Relaxed structures from a DFT study of Al in place of Hf paired with a vacancy of O at the 180° domain wall on (010) in polar orthorhombic (Pca21) Hf0.5Zr0.5O2

They can include metastable forms and reference structures, such as a clean host or a free molecule. Learned potentials proposed many of the starting structures, and made any amorphous part.

The defect with the wall at one place (AlHf27O111Zr28, charge +1), relaxed in r2SCAN+rVV10:
167
Lattice="5.0629 5.2509 0 -5.0629 5.2509 0 0.001 0.0001 35.2089" pbc="T T T"
O -1.258 1.395 0.223
O -3.803 6.53 0.222
O 1.259 6.529 0.223
O -1.258 6.646 0.223
Hf 0.034 2.823 1.157
Zr -2.499 5.093 1.158
Zr 2.564 5.093 1.159
Hf 0.033 8.074 1.156
O -3.151 3.284 2.106
O 1.912 3.284 2.106
O -0.613 4.572 2.135
O -0.613 9.823 2.135
O -0.598 1.944 2.885
O -3.146 5.907 2.908
O 1.918 5.907 2.909
O -0.598 7.195 2.885
Zr -2.481 7.71 3.844
Zr 2.581 7.71 3.844
Hf 0.051 0.18 3.855
Hf 0.051 5.431 3.855
O -1.212 3.867 4.816
O -3.76 4.01 4.814
O 1.303 4.01 4.814
O -1.212 9.118 4.816
O 1.311 1.385 5.238
O -1.207 6.49 5.236
O 3.856 6.49 5.236
O 1.311 6.636 5.239
Hf 0.048 2.794 6.178
Zr -2.483 5.076 6.181
Zr 2.58 5.076 6.18
Hf 0.048 8.046 6.178
O -3.148 3.269 7.143
O 1.915 3.269 7.143
O -0.607 4.547 7.169
O -0.608 9.798 7.17
O -0.606 1.926 7.918
O -3.15 5.882 7.946
O 1.913 5.882 7.946
O -0.606 7.177 7.918
Hf 0.034 0.165 8.878
Hf 0.035 5.415 8.878
Zr -2.499 7.684 8.866
Zr 2.565 7.684 8.866
O 1.26 3.864 9.826
O -1.254 3.974 9.832
O 3.809 3.975 9.834
O 1.259 9.116 9.827
O 1.29 1.355 10.278
O -1.228 6.483 10.276
O 3.835 6.482 10.277
O 1.289 6.607 10.277
Hf -0.008 2.779 11.186
Zr -2.537 5.051 11.183
Zr 2.522 5.052 11.186
Hf -0.009 8.029 11.184
O -1.882 3.247 12.166
O 0.639 4.524 12.191
O -1.88 8.5 12.168
O 0.649 9.767 12.2
O 0.61 1.9 12.936
O 0.608 7.152 12.937
O -1.91 5.862 12.957
O 3.152 5.866 12.96
Hf -0.05 0.135 13.88
Hf -0.054 5.386 13.884
Zr -2.58 7.667 13.872
Zr 2.472 7.673 13.868
O 1.219 3.818 14.873
O -1.301 3.976 14.885
O 3.772 3.98 14.882
O 1.207 9.062 14.907
O -3.872 6.423 15.29
O 1.191 6.432 15.293
O -1.32 6.613 15.28
O 3.737 6.609 15.279
Hf -0.054 2.737 16.203
Zr -2.579 5.034 16.233
Zr 2.493 5.048 16.205
Hf -0.048 7.99 16.227
O -1.859 8.527 17.228
O -1.857 3.25 17.255
O 0.696 4.446 17.255
O 0.699 9.68 17.364
O 0.608 1.842 17.927
O -1.876 5.881 17.93
O 3.151 5.895 17.976
O 0.617 7.114 17.967
Hf -0.052 5.314 18.877
Hf 4.942 5.368 18.946
Zr -2.663 7.683 18.857
Zr 2.419 7.667 18.929
O -1.338 3.983 19.892
O 3.715 3.973 19.933
O 1.159 3.727 19.966
O -1.373 6.581 20.209
O 1.139 6.332 20.294
O -3.902 6.358 20.314
O 3.693 6.639 20.316
O 1.153 9.024 20.267
Zr -2.481 5.087 21.214
Hf -0.192 7.817 21.238
Hf -0.08 2.691 21.331
Zr 2.474 5.054 21.358
O -1.865 3.361 22.288
O -1.802 8.564 22.311
O 0.694 4.406 22.369
O 0.645 1.566 22.929
O -1.741 5.985 22.855
O 0.711 7.234 22.911
O 3.259 5.94 22.997
Hf -0.027 5.439 23.996
Zr -2.658 7.674 23.97
Zr 2.461 7.787 24.007
Al -0.343 0.521 24.222
O 1.253 3.833 24.953
O -1.274 4.136 24.955
O 3.895 4.268 24.969
O 1.28 9.067 24.989
O 1.106 1.205 25.316
O 1.186 6.473 25.312
O -1.352 6.756 25.265
O -1.346 1.548 25.353
Zr -2.62 5.138 26.325
Zr 2.511 5.142 26.349
Hf -0.046 8.127 26.3
Hf -0.029 2.865 26.381
O 3.187 3.346 27.26
O -1.844 3.369 27.307
O -4.392 4.566 27.346
O 0.678 4.583 27.321
O 0.689 1.943 28.012
O -1.838 5.989 28.002
O 3.24 5.985 28.022
O 0.682 7.202 27.98
Hf -0.016 0.211 29.045
Hf -0.026 5.475 29.018
Zr -2.545 7.756 29.017
Zr 2.502 7.762 29.015
O 1.228 3.896 29.972
O -1.288 4.07 29.976
O 3.774 4.063 29.968
O 1.228 9.145 29.988
O -1.283 1.434 30.383
O -3.82 6.529 30.385
O 1.233 6.525 30.375
O -1.281 6.685 30.376
Hf -0.027 2.839 31.356
Zr -2.557 5.117 31.366
Zr 2.499 5.119 31.36
Hf -0.028 8.085 31.363
O -1.89 3.309 32.302
O 3.17 3.309 32.297
O 0.631 4.594 32.326
O 0.629 9.844 32.327
O 0.642 1.963 33.069
O -1.873 5.933 33.097
O 3.184 5.93 33.096
O 0.645 7.212 33.069
Zr -2.535 7.729 34.048
Zr 2.53 7.728 34.049
Hf -0.005 0.207 34.057
Hf -0.004 5.457 34.059
O -1.228 3.905 34.982
O -3.777 4.021 34.987
O 1.286 4.021 34.988
O -1.228 9.156 34.981

The defect with the wall at one place (AlHf27O111Zr28, charge +1), relaxed in r2SCAN+rVV10:
167
Lattice="5.0629 5.2509 0 -5.0629 5.2509 0 0.001 0.0001 35.2089" pbc="T T T"
O -1.229 1.354 0.227
O -3.774 6.481 0.226
O 1.288 6.481 0.225
O -1.229 6.606 0.226
Hf 0.069 2.778 1.134
Zr 2.598 5.05 1.132
Zr -2.462 5.05 1.135
Hf 0.07 8.028 1.132
O -3.122 3.248 2.117
O 1.942 3.246 2.115
O -0.578 4.522 2.14
O -0.588 9.765 2.148
O -0.549 1.899 2.884
O -3.092 5.865 2.908
O 1.97 5.861 2.906
O -0.547 7.151 2.886
Hf 0.111 0.134 3.829
Hf 0.115 5.385 3.833
Zr -2.411 7.672 3.817
Zr 2.641 7.666 3.82
O -1.158 3.816 4.821
O -3.71 3.978 4.831
O 1.362 3.975 4.833
O -1.146 9.061 4.856
O -1.13 6.431 5.241
O 3.933 6.422 5.239
O -3.676 6.608 5.227
O 1.381 6.612 5.229
Hf 0.115 2.736 6.152
Zr -2.432 5.047 6.154
Zr 2.64 5.033 6.181
Hf 0.109 7.989 6.176
O 1.918 3.249 7.204
O -3.143 3.274 7.177
O -0.634 4.445 7.203
O -0.637 9.679 7.313
O -0.547 1.841 7.876
O -3.09 5.894 7.924
O 1.937 5.88 7.878
O -0.556 7.112 7.916
Zr -2.339 2.431 8.806
Hf 0.113 5.313 8.826
Hf -4.88 5.366 8.895
Zr -2.357 7.666 8.878
O 1.399 3.982 9.84
O -1.097 3.725 9.915
O -3.654 3.972 9.881
O -1.078 6.33 10.242
O 1.435 6.579 10.158
O -1.092 9.022 10.215
O 3.963 6.357 10.262
O -3.632 6.638 10.264
Zr 2.542 5.085 11.163
Hf 0.253 7.815 11.187
Hf 0.141 2.69 11.279
Zr -2.413 5.053 11.307
O 1.925 3.359 12.237
O -0.634 4.403 12.318
O 1.862 8.562 12.259
O 1.801 5.983 12.803
O -0.585 1.563 12.877
O -3.2 5.938 12.946
O -0.651 7.232 12.858
Hf 0.088 5.437 13.945
Zr 2.72 7.672 13.917
Zr -2.4 7.785 13.956
Al 0.403 0.519 14.172
O -1.193 3.831 14.902
O 1.334 4.134 14.904
O -3.834 4.267 14.918
O -1.22 9.065 14.938
O 1.413 6.755 15.213
O -1.044 1.203 15.264
O 1.408 1.547 15.302
O -1.124 6.471 15.261
Hf 0.107 8.125 16.25
Hf 0.09 2.864 16.33
Zr -2.45 5.141 16.297
Zr 2.681 5.136 16.274
O -3.126 3.345 17.209
O 1.905 3.368 17.256
O -0.618 4.581 17.27
O -0.611 9.815 17.296
O -0.621 7.2 17.928
O -0.628 1.941 17.96
O -3.18 5.983 17.971
O 1.899 5.988 17.95
Hf 0.077 0.21 18.994
Hf 0.088 5.473 18.967
Zr -2.441 7.761 18.964
Zr 2.606 7.755 18.965
O -1.166 3.894 19.921
O -3.713 4.061 19.917
O 1.35 4.069 19.924
O -1.166 9.143 19.936
O -1.181 1.276 20.334
O 1.345 1.432 20.331
O -1.171 6.524 20.323
O 1.343 6.684 20.325
Hf 0.088 2.838 21.305
Zr -2.438 5.118 21.309
Zr 2.618 5.115 21.315
Hf 0.09 8.084 21.312
O -3.108 3.308 22.246
O 1.952 3.308 22.251
O -0.569 4.593 22.274
O -0.567 9.843 22.276
O -0.58 1.962 23.017
O -3.123 5.928 23.045
O 1.935 5.932 23.046
O -0.583 7.211 23.018
Hf 0.067 0.206 24.006
Hf 0.066 5.455 24.008
Zr -2.468 7.726 23.998
Zr 2.598 7.728 23.997
O 1.29 3.904 24.93
O -1.224 4.02 24.936
O 3.839 4.02 24.936
O 1.29 9.155 24.929
O -1.198 1.277 25.379
O 1.319 1.394 25.381
O -1.198 6.528 25.38
O 1.319 6.645 25.38
Hf 0.027 2.822 26.314
Zr -2.503 5.091 26.316
Zr 2.56 5.092 26.316
Hf 0.028 8.073 26.314
O -1.851 3.283 27.264
O -4.388 4.571 27.292
O 0.674 4.571 27.293
O -1.851 8.534 27.264
O 0.659 1.943 28.043
O 0.659 7.194 28.042
O -1.856 5.906 28.066
O 3.207 5.906 28.066
Hf 0.01 0.179 29.013
Hf 0.01 5.43 29.013
Zr -2.52 7.709 29.002
Zr 2.543 7.708 29.002
O 1.273 3.866 29.974
O -1.242 4.008 29.972
O 3.821 4.009 29.972
O 1.273 9.117 29.974
O -1.25 1.383 30.396
O -3.795 6.489 30.393
O 1.268 6.489 30.393
O -1.25 6.635 30.396
Hf 0.014 2.793 31.335
Zr -2.519 5.075 31.338
Zr 2.544 5.075 31.338
Hf 0.014 8.044 31.336
O -1.853 3.268 32.3
O 0.669 4.546 32.327
O -1.853 8.519 32.301
O 0.669 9.797 32.327
O 0.668 1.924 33.075
O -1.851 5.88 33.103
O 3.212 5.881 33.103
O 0.668 7.175 33.075
Hf 0.027 0.164 34.036
Hf 0.027 5.414 34.035
Zr -2.503 7.682 34.024
Zr 2.56 7.682 34.023
O -1.198 3.863 34.983
O -3.747 3.974 34.992
O 1.315 3.973 34.99
O -1.197 9.115 34.985

The defect with the wall at one place (AlHf27O111Zr28, charge +1), relaxed in r2SCAN+rVV10:
167
Lattice="5.0629 5.2509 0 -5.0629 5.2509 0 0.001 0.0001 35.2089" pbc="T T T"
O -1.274 1.376 0.225
O -3.819 6.506 0.225
O 1.244 6.506 0.225
O -1.274 6.627 0.225
Hf 0.02 2.802 1.146
Zr -2.513 5.073 1.147
Zr 2.55 5.073 1.147
Hf 0.02 8.053 1.146
O 1.897 3.265 2.109
O -0.629 4.548 2.139
O 1.897 8.516 2.109
O -0.628 9.8 2.138
O -0.607 1.925 2.887
O -3.154 5.885 2.911
O 1.909 5.885 2.911
O -0.607 7.176 2.887
Hf 0.042 0.16 3.845
Hf 0.043 5.411 3.845
Zr -2.491 7.688 3.832
Zr 2.573 7.688 3.833
O -1.225 3.846 4.821
O -3.772 3.988 4.818
O 1.29 3.989 4.818
O -1.225 9.098 4.818
O 1.306 1.365 5.241
O -1.213 6.467 5.237
O 3.85 6.467 5.239
O 1.306 6.617 5.242
Hf 0.039 2.772 6.17
Zr -2.491 5.057 6.169
Zr 2.57 5.056 6.172
Hf 0.036 8.024 6.167
O 1.906 3.249 7.146
O -0.62 4.522 7.175
O 1.897 8.506 7.153
O -0.62 9.775 7.171
O -0.615 1.907 7.921
O -3.155 5.859 7.949
O -0.611 7.157 7.918
O 1.907 5.862 7.951
Hf 0.033 0.143 8.864
Hf 0.028 5.395 8.87
Zr -2.501 7.66 8.86
Zr 2.554 7.666 8.858
O 1.257 3.845 9.823
O -1.26 3.951 9.841
O 3.811 3.954 9.838
O 1.246 9.097 9.854
O -1.228 6.461 10.277
O 3.832 6.459 10.273
O -3.778 6.58 10.283
O 1.286 6.587 10.288
Hf -0.022 2.747 11.166
Zr -2.542 5.027 11.192
Zr 2.525 5.036 11.167
Hf -0.013 8.005 11.19
O -1.874 3.226 12.192
O 0.677 4.475 12.19
O -1.876 8.498 12.164
O 0.679 9.706 12.295
O 0.588 1.865 12.92
O -1.9 5.857 12.924
O 3.135 5.874 12.962
O 0.598 7.138 12.959
Hf -0.04 5.319 13.843
Zr -2.65 7.675 13.825
Hf -0.108 0.122 13.912
Zr 2.433 7.656 13.893
O -1.322 3.97 14.847
O 1.173 3.738 14.919
O 3.728 3.963 14.886
O -1.353 6.572 15.181
O 1.164 9.035 15.216
O 1.157 6.339 15.263
O -3.884 6.366 15.285
O 3.71 6.627 15.285
Zr -2.466 5.081 16.174
Hf -0.175 7.822 16.193
Hf -0.067 2.694 16.289
Zr 2.485 5.05 16.317
O -1.863 3.352 17.243
O 0.693 4.411 17.323
O -1.799 8.555 17.265
O -1.753 5.973 17.827
O 0.636 1.573 17.896
O 0.705 7.24 17.876
O 3.252 5.933 17.965
Zr -2.656 7.671 18.93
Hf -0.026 5.438 18.958
Zr 2.463 7.786 18.968
Al -0.343 0.521 19.185
O 1.255 3.832 19.912
O -1.271 4.133 19.915
O 3.898 4.266 19.93
O 1.284 9.064 19.953
O -1.349 6.755 20.227
O 1.107 1.203 20.277
O -1.347 1.548 20.316
O 1.187 6.471 20.272
Hf -0.027 2.864 21.341
Zr -2.618 5.136 21.287
Zr 2.513 5.141 21.31
Hf -0.044 8.125 21.262
O 3.19 3.347 22.223
O -1.84 3.37 22.271
O -4.388 4.563 22.31
O 0.682 4.58 22.284
O 0.684 7.2 22.939
O 0.69 1.94 22.971
O -1.837 5.989 22.961
O 3.241 5.985 22.982
Hf -0.018 0.21 24.005
Hf -0.029 5.472 23.979
Zr -2.547 7.758 23.977
Zr 2.5 7.764 23.975
O 1.224 3.891 24.939
O -1.292 4.075 24.943
O 3.77 4.067 24.935
O 1.224 9.14 24.955
O -1.286 1.44 25.34
O -3.822 6.522 25.343
O 1.23 6.518 25.331
O -1.283 6.691 25.334
Hf -0.026 2.835 26.321
Zr -2.557 5.12 26.331
Zr 2.499 5.123 26.325
Hf -0.028 8.081 26.328
O -1.865 3.325 27.287
O 3.195 3.324 27.282
O -4.408 4.574 27.314
O 0.656 4.576 27.311
O 0.658 1.943 28.012
O 3.202 5.949 28.037
O -1.856 5.952 28.038
O 0.661 7.191 28.012
Hf -0.026 0.197 29.02
Hf -0.024 5.447 29.022
Zr -2.557 7.737 29.01
Zr 2.508 7.736 29.011
O 1.228 3.88 29.977
O -1.287 4.041 29.976
O 3.776 4.04 29.974
O 1.228 9.131 29.977
O -1.288 1.411 30.388
O -3.833 6.508 30.385
O 1.229 6.508 30.386
O -1.288 6.662 30.387
Hf -0.031 2.816 31.349
Hf -0.031 8.067 31.348
Zr -2.564 5.098 31.351
Zr 2.499 5.098 31.352
O -1.898 3.289 32.301
O 3.165 3.289 32.301
O 0.624 4.571 32.328
O 0.624 9.822 32.327
O 0.629 1.944 33.073
O -1.891 5.907 33.1
O 3.172 5.908 33.1
O 0.629 7.195 33.073
Hf -0.018 0.186 34.047
Hf -0.018 5.437 34.047
Zr -2.547 7.707 34.037
Zr 2.515 7.707 34.036
O -1.243 3.886 34.983
O -3.793 3.998 34.989
O 1.27 3.998 34.989
O -1.244 9.137 34.983

The defect with the wall at one place (AlHf27O111Zr28, charge +1), relaxed in r2SCAN+rVV10:
167
Lattice="5.0629 5.2509 0 -5.0629 5.2509 0 0.001 0.0001 35.2089" pbc="T T T"
O -1.267 1.372 0.218
O -3.811 6.508 0.217
O 1.252 6.508 0.217
O -1.267 6.623 0.219
Hf 0.018 2.796 1.153
Zr -2.513 5.071 1.153
Zr 2.55 5.071 1.153
Hf 0.018 8.047 1.153
O 1.885 3.263 2.112
O -0.642 4.539 2.142
O 1.886 8.513 2.113
O -0.642 9.791 2.141
O -0.63 1.916 2.886
O -3.179 5.877 2.909
O 1.883 5.877 2.91
O -0.63 7.167 2.886
Zr -2.519 7.679 3.842
Zr 2.545 7.679 3.842
Hf 0.016 0.15 3.855
Hf 0.016 5.401 3.855
O -1.257 3.828 4.834
O -3.805 3.981 4.832
O 1.257 3.982 4.831
O -1.258 9.08 4.831
O 1.269 1.361 5.242
O -1.25 6.445 5.237
O 3.813 6.445 5.238
O 1.27 6.613 5.243
Hf -0.009 2.751 6.189
Zr -2.537 5.047 6.188
Zr 2.525 5.047 6.189
Hf -0.011 8.003 6.187
O 1.821 3.249 7.179
O -0.706 4.483 7.213
O 1.814 8.506 7.187
O -0.706 9.735 7.21
O -0.698 1.862 7.911
O -3.244 5.857 7.938
O 1.817 5.857 7.941
O -0.697 7.118 7.909
Hf -0.02 0.11 8.888
Hf -0.027 5.364 8.892
Zr 2.502 7.648 8.873
Zr -2.557 7.651 8.875
O -1.305 3.784 9.882
O 1.211 3.951 9.876
O -1.298 9.044 9.882
O 1.222 9.205 9.906
O 1.238 1.331 10.285
O -1.286 6.409 10.279
O 3.784 6.411 10.283
O 1.241 6.591 10.3
Hf -0.05 2.709 11.215
Zr -2.574 5.024 11.23
Zr 2.497 5.02 11.223
Hf -0.047 7.978 11.238
O 1.781 3.216 12.199
O -0.725 4.452 12.215
O -0.723 9.726 12.245
O 1.755 8.493 12.316
O -0.727 7.08 12.945
O -0.735 1.848 12.997
O -3.28 5.808 13
O 1.823 5.816 13.001
Hf -0.034 5.303 13.878
Zr -2.622 7.637 13.888
Hf -0.067 0.086 13.955
Zr 2.484 7.631 13.965
O 1.148 3.794 14.894
O -1.356 3.888 14.882
O 3.705 3.872 14.851
O 1.241 1.3 15.332
O -1.304 6.391 15.264
O 1.157 6.565 15.311
O 1.101 9.166 15.253
O 3.717 6.372 15.367
Hf -0.219 7.876 16.187
Hf -0.113 2.581 16.332
Zr 2.326 4.993 16.274
Zr -2.482 5.062 16.285
O -2.014 3.209 17.205
O 3.064 3.283 17.187
O 0.405 4.367 17.216
O 0.28 1.207 17.834
O -1.827 5.957 17.969
O 2.294 5.882 18.08
O 0.354 7.513 18.057
Hf 0.178 5.521 18.888
Zr 2.531 7.77 19.004
Zr -2.292 7.786 19.053
Al 0.123 0.306 19.394
O -3.719 4.059 19.82
O 1.386 3.905 19.867
O -1.121 4.09 19.861
O 3.966 4.174 19.856
O -1.133 1.411 20.246
O -3.683 6.614 20.279
O -1.111 6.685 20.336
O 1.342 6.647 20.398
Hf 0.093 2.89 21.259
Zr -2.389 5.16 21.253
Zr 2.616 5.169 21.267
Hf 0.112 8.165 21.309
O -1.799 3.339 22.182
O 0.739 4.631 22.236
O -4.298 4.655 22.23
O -1.78 8.604 22.184
O 0.736 1.999 22.962
O -1.776 5.985 22.989
O 3.287 5.989 22.974
O 0.721 7.264 23
Hf 0.07 0.244 23.974
Hf 0.066 5.489 23.979
Zr -2.466 7.776 23.959
Zr 2.598 7.781 23.969
O -3.752 3.923 24.919
O 1.31 3.918 24.919
O -1.206 4.079 24.911
O 3.858 4.08 24.907
O -1.194 1.45 25.321
O -3.738 6.549 25.321
O 1.328 6.546 25.328
O -1.197 6.7 25.328
Hf 0.054 2.853 26.31
Zr -2.48 5.137 26.312
Zr 2.586 5.133 26.31
Hf 0.053 8.103 26.307
O -1.798 3.336 27.262
O -4.339 4.595 27.291
O 0.726 4.594 27.292
O -1.798 8.586 27.263
O 0.719 1.954 27.996
O -1.8 5.964 28.024
O 3.264 5.966 28.02
O 0.716 7.206 27.997
Hf 0.028 0.206 29.01
Hf 0.028 5.457 29.01
Zr -2.502 7.75 28.999
Zr 2.559 7.75 28.997
O 1.271 3.887 29.964
O -1.243 4.051 29.961
O 3.82 4.052 29.962
O 1.271 9.139 29.964
O -1.242 1.419 30.372
O -3.786 6.518 30.371
O 1.277 6.518 30.37
O -1.242 6.67 30.373
Hf 0.007 2.824 31.343
Zr -2.525 5.104 31.344
Zr 2.538 5.104 31.344
Hf 0.007 8.075 31.343
O -1.867 3.292 32.291
O -4.406 4.579 32.319
O 0.657 4.578 32.319
O -1.867 8.543 32.291
O 0.652 1.944 33.063
O -1.866 5.914 33.09
O 3.198 5.914 33.089
O 0.653 7.195 33.063
Hf -0.002 0.185 34.045
Hf -0.002 5.436 34.045
Zr -2.532 7.71 34.032
Zr 2.53 7.71 34.032
O -1.234 3.886 34.98
O -3.784 3.997 34.989
O 1.278 3.997 34.989
O -1.234 9.137 34.98

The defect with the wall at one place (AlHf27O111Zr28, charge +1), relaxed in r2SCAN+rVV10:
167
Lattice="5.0629 5.2509 0 -5.0629 5.2509 0 0.001 0.0001 35.2089" pbc="T T T"
O -1.22 1.378 0.218
O -3.764 6.511 0.217
O 1.299 6.511 0.217
O -1.22 6.629 0.218
Hf 0.072 2.803 1.145
Zr -2.46 5.076 1.146
Zr 2.603 5.076 1.146
Hf 0.072 8.054 1.146
O -3.118 3.269 2.109
O 1.945 3.269 2.108
O -0.581 4.548 2.138
O -0.581 9.799 2.138
O -0.559 1.923 2.882
O -3.107 5.888 2.906
O 1.956 5.887 2.906
O -0.559 7.174 2.882
Hf 0.095 0.159 3.847
Hf 0.094 5.41 3.846
Zr -2.439 7.69 3.834
Zr 2.625 7.691 3.833
O -1.173 3.839 4.827
O -3.721 3.995 4.828
O 1.342 3.994 4.826
O -1.172 9.091 4.828
O -1.162 1.206 5.234
O -1.162 6.459 5.233
O -3.707 6.625 5.237
O 1.356 6.625 5.236
Hf 0.083 2.767 6.179
Zr -2.443 5.06 6.181
Zr 2.616 5.059 6.178
Hf 0.084 8.017 6.177
O -3.15 3.269 7.182
O 1.915 3.267 7.18
O -0.604 4.502 7.203
O -0.615 9.744 7.212
O -0.59 1.88 7.903
O -3.131 5.881 7.929
O 1.931 5.877 7.927
O -0.587 7.131 7.904
Hf 0.095 0.129 8.874
Hf 0.099 5.379 8.879
Zr -2.428 7.675 8.862
Zr 2.624 7.669 8.866
O -1.174 3.807 9.873
O -3.727 3.984 9.883
O 1.345 3.98 9.886
O -1.163 9.052 9.907
O -1.147 6.423 10.281
O 3.917 6.415 10.279
O -3.692 6.611 10.268
O 1.365 6.615 10.269
Hf 0.096 2.731 11.205
Zr -2.45 5.046 11.207
Zr 2.622 5.032 11.234
Hf 0.09 7.983 11.23
O 1.901 8.521 12.225
O 1.895 3.245 12.254
O -0.655 4.443 12.251
O -0.66 9.676 12.361
O -0.581 1.837 12.927
O 1.904 5.875 12.929
O -3.126 5.891 12.975
O -0.588 7.109 12.966
Hf 0.081 5.303 13.883
Hf -4.919 5.363 13.95
Zr -2.397 7.66 13.933
Zr 2.687 7.674 13.862
O -3.692 3.961 14.921
O 1.368 3.974 14.891
O -1.135 3.719 14.96
O 1.394 6.563 15.219
O -1.119 6.335 15.29
O 3.921 6.35 15.324
O -3.673 6.622 15.323
O -1.124 9.026 15.264
Zr 2.504 5.072 16.23
Hf 0.215 7.812 16.228
Hf 0.092 2.671 16.349
Zr -2.444 5.045 16.353
O 1.921 3.312 17.261
O -0.615 4.431 17.326
O 1.865 8.531 17.265
O 1.797 5.971 17.896
O -0.672 7.206 17.917
O -0.621 1.586 17.963
O -3.241 5.891 18.023
Hf 0.056 5.449 18.987
Zr -2.473 7.731 18.986
Zr 2.622 7.713 19.008
Al 0.166 0.375 19.249
O 3.921 4.189 19.691
O 1.316 3.932 19.893
O -3.75 3.95 19.902
O -1.209 4.024 19.902
O 1.295 1.4 20.334
O -1.187 6.566 20.316
O 1.335 6.664 20.289
O -1.161 1.347 20.388
Hf 0.051 2.876 21.318
Zr -2.493 5.113 21.29
Zr 2.619 5.146 21.259
Hf 0.056 8.143 21.251
O -1.831 8.579 22.121
O -1.823 3.344 22.24
O -4.384 4.626 22.247
O 0.707 4.637 22.239
O 0.697 1.99 23.002
O -1.834 5.974 23.003
O 3.23 5.953 23.016
O 0.691 7.248 22.953
Hf 0.033 0.229 23.993
Hf 0.033 5.483 23.97
Zr -2.491 7.766 23.959
Zr 2.561 7.755 23.982
O 1.288 3.912 24.92
O -1.227 4.071 24.923
O 3.831 4.06 24.908
O 1.284 9.162 24.925
O -1.219 1.437 25.343
O -3.756 6.545 25.332
O 1.292 6.535 25.325
O -1.222 6.699 25.328
Hf 0.039 2.847 26.31
Zr -2.495 5.131 26.314
Zr 2.562 5.126 26.314
Hf 0.033 8.093 26.313
O -1.81 3.332 27.269
O -4.353 4.589 27.292
O 0.714 4.587 27.296
O -1.811 8.584 27.266
O 0.712 1.954 28.002
O -1.802 5.96 28.025
O 3.254 5.955 28.028
O 0.714 7.203 28
Hf 0.031 0.205 29.01
Hf 0.032 5.455 29.013
Zr -2.5 7.744 29.001
Zr 2.565 7.744 29
O 1.283 3.887 29.966
O -1.231 4.049 29.964
O 3.831 4.047 29.963
O 1.283 9.138 29.964
O -1.231 1.418 30.376
O -3.775 6.515 30.373
O 1.287 6.515 30.374
O -1.231 6.669 30.375
Hf 0.025 2.823 31.342
Zr -2.508 5.104 31.344
Zr 2.556 5.104 31.345
Hf 0.025 8.074 31.341
O -1.842 3.295 32.292
O -4.382 4.577 32.319
O 0.681 4.577 32.319
O -1.842 8.546 32.292
O 0.685 1.948 33.063
O -1.834 5.914 33.091
O 3.229 5.914 33.091
O 0.685 7.199 33.063
Hf 0.037 0.19 34.043
Hf 0.038 5.441 34.043
Zr -2.492 7.712 34.032
Zr 2.57 7.712 34.032
O -1.189 3.89 34.978
O -3.738 4.002 34.985
O 1.324 4.002 34.985
O -1.189 9.141 34.978
